Relaxed crystal structures

MnCoCuSn (F-43m), relaxed in r2SCAN:
{"group": "F-43m", "cell": {"a": 6.118}, "sites": [["Sn", "4a", 0, 0, 0], ["Mn", "4b", 0.5, 0.5, 0.5], ["Co", "4c", 0.25, 0.25, 0.25], ["Cu", "4d", 0.75, 0.75, 0.75]]}

Co3Pt4Cu (I4/mmm), relaxed in r2SCAN:
{"group": "I4/mmm", "cell": {"a": 5.497, "c": 7.184}, "sites": [["Cu", "2a", 0, 0, 0], ["Co", "2b", 0, 0, 0.5], ["Co", "4c", 0, 0.5, 0], ["Pt", "8f", 0.25, 0.25, 0.25]]}

Fe3Co4Cu (Im-3m), relaxed in r2SCAN:
{"group": "Im-3m", "cell": {"a": 5.657}, "sites": [["Cu", "2a", 0, 0, 0], ["Fe", "6b", 0, 0.5, 0.5], ["Co", "8c", 0.25, 0.25, 0.25]]}

Fe2Co4NiCu (I4/mmm), relaxed in r2SCAN:
{"group": "I4/mmm", "cell": {"a": 5.543, "c": 5.812}, "sites": [["Cu", "2a", 0, 0, 0], ["Ni", "2b", 0, 0, 0.5], ["Fe", "4c", 0, 0.5, 0], ["Co", "8f", 0.25, 0.25, 0.25]]}

FeCo6Cu (R-3m), relaxed in r2SCAN:
{"group": "R-3m", "cell": {"a": 7.951, "c": 4.877}, "sites": [["Cu", "3a", 0, 0, 0], ["Fe", "3b", 0, 0, 0.5], ["Co", "9d", 0.5, 0, 0.5], ["Co", "9e", 0.5, 0, 0]]}

FeCo7Cu (R3), relaxed in r2SCAN:
{"group": "R3", "cell": {"a": 6.895, "c": 7.314}, "sites": [["Cu", "3a", 0, 0, 0], ["Fe", "3a", 0, 0, 0.3378], ["Co", "3a", 0, 0, 0.6639], ["Co", "9b", 0.3408, 0.0043, 0.1159], ["Co", "9b", 0.6586, -0.0032, 0.8865]]}

Mn2Co3CuAl2 (Pn-3m), relaxed in r2SCAN:
{"group": "Pn-3m", "origin": 2, "cell": {"a": 5.757}, "sites": [["Cu", "2a", 0.25, 0.25, 0.25], ["Mn", "4b", 0, 0, 0], ["Al", "4c", 0.5, 0.5, 0.5], ["Co", "6d", 0.25, 0.75, 0.75]]}

Co3Ni4Cu (I4/mmm), relaxed in r2SCAN:
{"group": "I4/mmm", "cell": {"a": 4.947, "c": 7.056}, "sites": [["Cu", "2a", 0, 0, 0], ["Co", "2b", 0, 0, 0.5], ["Co", "4c", 0, 0.5, 0], ["Ni", "8f", 0.25, 0.25, 0.25]]}
